Relaxed crystal structures

LiNiSb2 (P-3m1), relaxed in r2SCAN:
{"group": "P-3m1", "cell": {"a": 4.022, "c": 5.727}, "sites": [["Li", "1a", 0, 0, 0], ["Ni", "1b", 0, 0, 0.5], ["Sb", "2d", "1/3", "2/3", 0.3062]]}

LiCoAl2 (Fm-3m), relaxed in r2SCAN:
{"group": "Fm-3m", "cell": {"a": 5.812}, "sites": [["Li", "4b", 0.5, 0.5, 0.5], ["Co", "4a", 0, 0, 0], ["Al", "8c", 0.25, 0.25, 0.25]]}

LiNiBe2 (Fm-3m), relaxed in r2SCAN:
{"group": "Fm-3m", "cell": {"a": 5.286}, "sites": [["Li", "4b", 0.5, 0.5, 0.5], ["Ni", "4a", 0, 0, 0], ["Be", "8c", 0.25, 0.25, 0.25]]}

NaNiAl2 (Cmcm), no spin, relaxed in r2SCAN:
{"group": "Cmcm", "cell": {"a": 4.096, "b": 10.697, "c": 6.955}, "sites": [["Na", "4c", 0, 0.0453, 0.25], ["Ni", "4c", 0, 0.7788, 0.25], ["Al", "8f", 0, 0.3136, 0.064]]}

LiNiAl2 (R-3m), relaxed in r2SCAN:
{"group": "R-3m", "cell": {"a": 4.159, "c": 20.397}, "sites": [["Al", "3a", 0, 0, 0], ["Li", "6c", 0, 0, 0.1237], ["Al", "6c", 0, 0, 0.257], ["Ni", "6c", 0, 0, 0.3796], ["Al", "3b", 0, 0, 0.5]]}
